Relaxed structures from a DFT study of an ordered alloy with Si on 1 of 8 N sites in AlN (P63mc); wurtzite structure, neutral Al8N7Si cell of symmetry P3m1, in tension along [0001]

They can include metastable forms, forms that only their symmetry keeps from distorting, and reference structures, such as a clean host or a free molecule. Many lattices were held, and may come from another functional.

The crystal with its guest (Al8N7Si), relaxed in r2SCAN with its tensile strain held at 1% and its other strains free:
{"group": "P3m1", "cell": {"a": 6.394, "c": 5.253}, "sites": [["Al", "1a", 0, 0, 0.5112], ["Al", "1c", "2/3", "1/3", 0.8926], ["Al", "3d", 0.0397, 0.5198, 0.522], ["Al", "3d", 0.1669, 0.3338, 0.0116], ["N", "1a", 0, 0, 0.8883], ["N", "3d", 0.0203, 0.5101, 0.8773], ["N", "3d", 0.1657, 0.3313, 0.383], ["Si", "1c", "2/3", "1/3", 0.3423]]}

The crystal with its guest (Al8N7Si), relaxed in r2SCAN with its tensile strain held at 2.5% and its other strains free:
{"group": "P3m1", "cell": {"a": 6.376, "c": 5.331}, "sites": [["Al", "1b", "1/3", "2/3", 0.103], ["Al", "1c", "2/3", "1/3", 0.4887], ["Al", "3d", 0.1472, 0.2945, 0.4768], ["Al", "3d", 0.3327, 0.1664, 0.9877], ["N", "1c", "2/3", "1/3", 0.1124], ["N", "3d", 0.1568, 0.3135, 0.1245], ["N", "3d", 0.335, 0.1675, 0.6179], ["Si", "1b", "1/3", "2/3", 0.6592]]}

The crystal with its guest (Al8N7Si), relaxed in r2SCAN with its tensile strain held at 5% and its other strains free:
{"group": "P3m1", "cell": {"a": 6.348, "c": 5.461}, "sites": [["Al", "1a", 0, 0, 0.4896], ["Al", "1c", "2/3", "1/3", 0.0956], ["Al", "3d", 0.0373, 0.5187, 0.475], ["Al", "3d", 0.167, 0.3339, 0.9873], ["N", "1a", 0, 0, 0.1125], ["N", "3d", 0.019, 0.5095, 0.1272], ["N", "3d", 0.1661, 0.3322, 0.6187], ["Si", "1c", "2/3", "1/3", 0.6616]]}

The crystal with its guest (Al8N7Si), relaxed in r2SCAN with its tensile strain held at 7.5% and its other strains free:
{"group": "P3m1", "cell": {"a": 6.326, "c": 5.591}, "sites": [["Al", "1a", 0, 0, 0.0893], ["Al", "1b", "1/3", "2/3", 0.4925], ["Al", "3d", 0.3692, 0.1846, 0.4735], ["Al", "3d", 0.5003, 0.0007, 0.9881], ["N", "1b", "1/3", "2/3", 0.1104], ["N", "3d", 0.0006, 0.5003, 0.6182], ["N", "3d", 0.3513, 0.1756, 0.1294], ["Si", "1a", 0, 0, 0.6644]]}

The crystal with its guest (Al8N7Si), relaxed in r2SCAN with its tensile strain held at 10% and its other strains free:
{"group": "P3m1", "cell": {"a": 6.309, "c": 5.721}, "sites": [["Al", "1b", "1/3", "2/3", 0.0832], ["Al", "1c", "2/3", "1/3", 0.4994], ["Al", "3d", 0.1495, 0.299, 0.4721], ["Al", "3d", 0.3326, 0.1663, 0.9905], ["N", "1c", "2/3", "1/3", 0.105], ["N", "3d", 0.1583, 0.3165, 0.131], ["N", "3d", 0.333, 0.1665, 0.6164], ["Si", "1b", "1/3", "2/3", 0.6663]]}

The crystal with its guest (Al8N7Si), relaxed in r2SCAN with its tensile strain held at 8.75% and its other strains free:
{"group": "P3m1", "cell": {"a": 6.317, "c": 5.656}, "sites": [["Al", "1b", "1/3", "2/3", 0.0859], ["Al", "1c", "2/3", "1/3", 0.4964], ["Al", "3d", 0.1491, 0.2982, 0.4727], ["Al", "3d", 0.3327, 0.1663, 0.9892], ["N", "1c", "2/3", "1/3", 0.1077], ["N", "3d", 0.1579, 0.3159, 0.1303], ["N", "3d", 0.3334, 0.1667, 0.6173], ["Si", "1b", "1/3", "2/3", 0.6655]]}

The crystal with its guest (Al8N7Si), relaxed in r2SCAN with its tensile strain held at 11.25% and its other strains free:
{"group": "P3m1", "cell": {"a": 6.302, "c": 5.786}, "sites": [["Al", "1a", 0, 0, 0.5142], ["Al", "1c", "2/3", "1/3", 0.0794], ["Al", "3d", 0.0332, 0.5166, 0.4707], ["Al", "3d", 0.1671, 0.3342, 0.9926], ["N", "1a", 0, 0, 0.0933], ["N", "3d", 0.0162, 0.5081, 0.1322], ["N", "3d", 0.1677, 0.3353, 0.6145], ["Si", "1c", "2/3", "1/3", 0.6672]]}

The crystal with its guest (Al8N7Si), relaxed in r2SCAN with its tensile strain held at 10.99% and its other strains free:
{"group": "P3m1", "cell": {"a": 6.304, "c": 5.772}, "sites": [["Al", "1b", "1/3", "2/3", 0.9194], ["Al", "1c", "2/3", "1/3", 0.4817], ["Al", "3d", 0.15, 0.3, 0.5294], ["Al", "3d", 0.3322, 0.1661, 0.0089], ["N", "1c", "2/3", "1/3", 0.9101], ["N", "3d", 0.1584, 0.3169, 0.8682], ["N", "3d", 0.3308, 0.1654, 0.3841], ["Si", "1b", "1/3", "2/3", 0.3331]]}

The crystal with its guest (Al8N7Si), relaxed in r2SCAN with its tensile strain held at 10.72% and its other strains free:
{"group": "P3m1", "cell": {"a": 6.304, "c": 5.758}, "sites": [["Al", "1a", 0, 0, 0.5108], ["Al", "1c", "2/3", "1/3", 0.0813], ["Al", "3d", 0.0336, 0.5168, 0.4711], ["Al", "3d", 0.1671, 0.3342, 0.991], ["N", "1a", 0, 0, 0.0961], ["N", "3d", 0.0166, 0.5083, 0.1316], ["N", "3d", 0.1675, 0.335, 0.6159], ["Si", "1c", "2/3", "1/3", 0.6668]]}

The crystal with its guest (Al8N7Si), relaxed in r2SCAN with its tensile strain held at 10.4% and its other strains free:
{"group": "P3m1", "cell": {"a": 6.306, "c": 5.742}, "sites": [["Al", "1b", "1/3", "2/3", 0.918], ["Al", "1c", "2/3", "1/3", 0.495], ["Al", "3d", 0.1497, 0.2994, 0.5284], ["Al", "3d", 0.3326, 0.1663, 0.0093], ["N", "1c", "2/3", "1/3", 0.8991], ["N", "3d", 0.1583, 0.3166, 0.8686], ["N", "3d", 0.3323, 0.1662, 0.3839], ["Si", "1b", "1/3", "2/3", 0.3333]]}

The crystal with its guest (Al8N7Si), relaxed in PBEsol with its tensile strain held at 1% and its other strains free:
{"group": "P3m1", "cell": {"a": 6.399, "c": 5.269}, "sites": [["Al", "1b", "1/3", "2/3", 0.8892], ["Al", "1c", "2/3", "1/3", 0.5123], ["Al", "3d", 0.1466, 0.2933, 0.5223], ["Al", "3d", 0.3333, 0.1666, 0.0125], ["N", "1c", "2/3", "1/3", 0.8886], ["N", "3d", 0.1566, 0.3132, 0.878], ["N", "3d", 0.3363, 0.1681, 0.3828], ["Si", "1b", "1/3", "2/3", 0.339]]}

The crystal with its guest (Al8N7Si), relaxed in PBEsol with its tensile strain held at 2.5% and its other strains free:
{"group": "P3m1", "cell": {"a": 6.379, "c": 5.347}, "sites": [["Al", "1b", "1/3", "2/3", 0.1067], ["Al", "1c", "2/3", "1/3", 0.4873], ["Al", "3d", 0.1471, 0.2941, 0.4764], ["Al", "3d", 0.3332, 0.1666, 0.9866], ["N", "1c", "2/3", "1/3", 0.1121], ["N", "3d", 0.1568, 0.3135, 0.1239], ["N", "3d", 0.3359, 0.168, 0.6182], ["Si", "1b", "1/3", "2/3", 0.6627]]}

The crystal with its guest (Al8N7Si), relaxed in PBEsol with its tensile strain held at 5% and its other strains free:
{"group": "P3m1", "cell": {"a": 6.35, "c": 5.477}, "sites": [["Al", "1b", "1/3", "2/3", 0.0997], ["Al", "1c", "2/3", "1/3", 0.4878], ["Al", "3d", 0.1478, 0.2957, 0.4745], ["Al", "3d", 0.333, 0.1665, 0.9859], ["N", "1c", "2/3", "1/3", 0.1122], ["N", "3d", 0.1571, 0.3142, 0.1267], ["N", "3d", 0.3353, 0.1677, 0.6191], ["Si", "1b", "1/3", "2/3", 0.6655]]}

The crystal with its guest (Al8N7Si), relaxed in PBEsol with its tensile strain held at 7.5% and its other strains free:
{"group": "P3m1", "cell": {"a": 6.326, "c": 5.608}, "sites": [["Al", "1b", "1/3", "2/3", 0.0931], ["Al", "1c", "2/3", "1/3", 0.4906], ["Al", "3d", 0.1486, 0.2972, 0.4729], ["Al", "3d", 0.333, 0.1665, 0.9862], ["N", "1c", "2/3", "1/3", 0.1106], ["N", "3d", 0.1575, 0.3149, 0.1291], ["N", "3d", 0.3346, 0.1673, 0.6189], ["Si", "1b", "1/3", "2/3", 0.6681]]}

The crystal with its guest (Al8N7Si), relaxed in PBEsol with its tensile strain held at 10% and its other strains free:
{"group": "P3m1", "cell": {"a": 6.307, "c": 5.738}, "sites": [["Al", "1a", 0, 0, 0.4971], ["Al", "1c", "2/3", "1/3", 0.0877], ["Al", "3d", 0.0344, 0.5172, 0.4713], ["Al", "3d", 0.1668, 0.3336, 0.988], ["N", "1a", 0, 0, 0.1063], ["N", "3d", 0.0175, 0.5087, 0.1309], ["N", "3d", 0.1666, 0.3332, 0.6174], ["Si", "1c", "2/3", "1/3", 0.6702]]}

The crystal with its guest (Al8N7Si), relaxed in PBEsol with its tensile strain held at 8.75% and its other strains free:
{"group": "P3m1", "cell": {"a": 6.316, "c": 5.673}, "sites": [["Al", "1a", 0, 0, 0.0901], ["Al", "1b", "1/3", "2/3", 0.494], ["Al", "3d", 0.3686, 0.1843, 0.472], ["Al", "3d", 0.5001, 0.0003, 0.9871], ["N", "1b", "1/3", "2/3", 0.1085], ["N", "3d", 0.0007, 0.5003, 0.6183], ["N", "3d", 0.3513, 0.1757, 0.1301], ["Si", "1a", 0, 0, 0.6689]]}

The crystal with its guest (Al8N7Si), relaxed in PBEsol with its tensile strain held at 11.25% and its other strains free:
{"group": "P3m1", "cell": {"a": 6.3, "c": 5.803}, "sites": [["Al", "1a", 0, 0, 0.5096], ["Al", "1c", "2/3", "1/3", 0.0844], ["Al", "3d", 0.0335, 0.5167, 0.47], ["Al", "3d", 0.167, 0.334, 0.9891], ["N", "1a", 0, 0, 0.0961], ["N", "3d", 0.017, 0.5085, 0.1318], ["N", "3d", 0.1674, 0.3349, 0.6168], ["Si", "1c", "2/3", "1/3", 0.6708]]}

The crystal with its guest (Al8N7Si), relaxed in PBEsol with its tensile strain held at 11.56% and its other strains free:
{"group": "P3m1", "cell": {"a": 6.299, "c": 5.82}, "sites": [["Al", "1b", "1/3", "2/3", 0.0834], ["Al", "1c", "2/3", "1/3", 0.5202], ["Al", "3d", 0.1501, 0.3001, 0.4694], ["Al", "3d", 0.3323, 0.1662, 0.9889], ["N", "1c", "2/3", "1/3", 0.0875], ["N", "3d", 0.1582, 0.3164, 0.1319], ["N", "3d", 0.3304, 0.1652, 0.6172], ["Si", "1b", "1/3", "2/3", 0.6707]]}

The crystal with its guest (Al8N7Si), relaxed in PBEsol with its tensile strain held at 10.83% and its other strains free:
{"group": "P3m1", "cell": {"a": 6.302, "c": 5.781}, "sites": [["Al", "1b", "1/3", "2/3", 0.9147], ["Al", "1c", "2/3", "1/3", 0.4957], ["Al", "3d", 0.1498, 0.2996, 0.5295], ["Al", "3d", 0.3329, 0.1664, 0.0111], ["N", "1c", "2/3", "1/3", 0.8995], ["N", "3d", 0.1581, 0.3162, 0.8684], ["N", "3d", 0.3325, 0.1663, 0.3832], ["Si", "1b", "1/3", "2/3", 0.3296]]}

The crystal with its guest (Al8N7Si), relaxed in RPBE with its tensile strain held at 1% and its other strains free:
{"group": "P3m1", "cell": {"a": 6.476, "c": 5.326}, "sites": [["Al", "1b", "1/3", "2/3", 0.106], ["Al", "1c", "2/3", "1/3", 0.4883], ["Al", "3d", 0.1468, 0.2935, 0.4781], ["Al", "3d", 0.3329, 0.1665, 0.9884], ["N", "1c", "2/3", "1/3", 0.1116], ["N", "3d", 0.1567, 0.3133, 0.1226], ["N", "3d", 0.3359, 0.1679, 0.6175], ["Si", "1b", "1/3", "2/3", 0.658]]}

The crystal with its guest (Al8N7Si), relaxed in RPBE with its tensile strain held at 2.5% and its other strains free:
{"group": "P3m1", "cell": {"a": 6.457, "c": 5.405}, "sites": [["Al", "1b", "1/3", "2/3", 0.1017], ["Al", "1c", "2/3", "1/3", 0.4882], ["Al", "3d", 0.1472, 0.2944, 0.4769], ["Al", "3d", 0.3328, 0.1664, 0.9877], ["N", "1c", "2/3", "1/3", 0.1121], ["N", "3d", 0.1569, 0.3138, 0.1244], ["N", "3d", 0.3356, 0.1678, 0.6184], ["Si", "1b", "1/3", "2/3", 0.6597]]}

The crystal with its guest (Al8N7Si), relaxed in RPBE with its tensile strain held at 5% and its other strains free:
{"group": "P3m1", "cell": {"a": 6.43, "c": 5.537}, "sites": [["Al", "1b", "1/3", "2/3", 0.0947], ["Al", "1c", "2/3", "1/3", 0.4898], ["Al", "3d", 0.1479, 0.2958, 0.475], ["Al", "3d", 0.3329, 0.1665, 0.9876], ["N", "1c", "2/3", "1/3", 0.1119], ["N", "3d", 0.1573, 0.3146, 0.127], ["N", "3d", 0.335, 0.1675, 0.6189], ["Si", "1b", "1/3", "2/3", 0.6622]]}

The crystal with its guest (Al8N7Si), relaxed in RPBE with its tensile strain held at 7.5% and its other strains free:
{"group": "P3m1", "cell": {"a": 6.407, "c": 5.669}, "sites": [["Al", "1a", 0, 0, 0.4939], ["Al", "1c", "2/3", "1/3", 0.0881], ["Al", "3d", 0.0359, 0.518, 0.4734], ["Al", "3d", 0.1668, 0.3336, 0.9886], ["N", "1a", 0, 0, 0.1093], ["N", "3d", 0.0177, 0.5089, 0.1291], ["N", "3d", 0.1662, 0.3324, 0.6182], ["Si", "1c", "2/3", "1/3", 0.6646]]}

The crystal with its guest (Al8N7Si), relaxed in RPBE with its tensile strain held at 8.75% and its other strains free:
{"group": "P3m1", "cell": {"a": 6.398, "c": 5.735}, "sites": [["Al", "1b", "1/3", "2/3", 0.0851], ["Al", "1c", "2/3", "1/3", 0.4991], ["Al", "3d", 0.1491, 0.2983, 0.4726], ["Al", "3d", 0.333, 0.1665, 0.9898], ["N", "1c", "2/3", "1/3", 0.1054], ["N", "3d", 0.1581, 0.3161, 0.13], ["N", "3d", 0.3336, 0.1668, 0.6172], ["Si", "1b", "1/3", "2/3", 0.6657]]}

The crystal with its guest (Al8N7Si), relaxed in RPBE with its tensile strain held at 10.63% and its other strains free:
{"group": "P3m1", "cell": {"a": 6.387, "c": 5.834}, "sites": [["Al", "1a", 0, 0, 0.0808], ["Al", "1b", "1/3", "2/3", 0.5163], ["Al", "3d", 0.3669, 0.1835, 0.4709], ["Al", "3d", 0.5003, 0.0006, 0.992], ["N", "1b", "1/3", "2/3", 0.0917], ["N", "3d", 0.3497, 0.1748, 0.1312], ["N", "3d", 0.5009, 0.0018, 0.6153], ["Si", "1a", 0, 0, 0.6669]]}

The crystal with its guest (Al8N7Si), relaxed in RPBE with its tensile strain held at 10% and its other strains free:
{"group": "P3m1", "cell": {"a": 6.389, "c": 5.801}, "sites": [["Al", "1a", 0, 0, 0.5076], ["Al", "1c", "2/3", "1/3", 0.0823], ["Al", "3d", 0.0342, 0.5171, 0.4716], ["Al", "3d", 0.1669, 0.3337, 0.9909], ["N", "1a", 0, 0, 0.0986], ["N", "3d", 0.0167, 0.5083, 0.1308], ["N", "3d", 0.1671, 0.3342, 0.6164], ["Si", "1c", "2/3", "1/3", 0.6666]]}
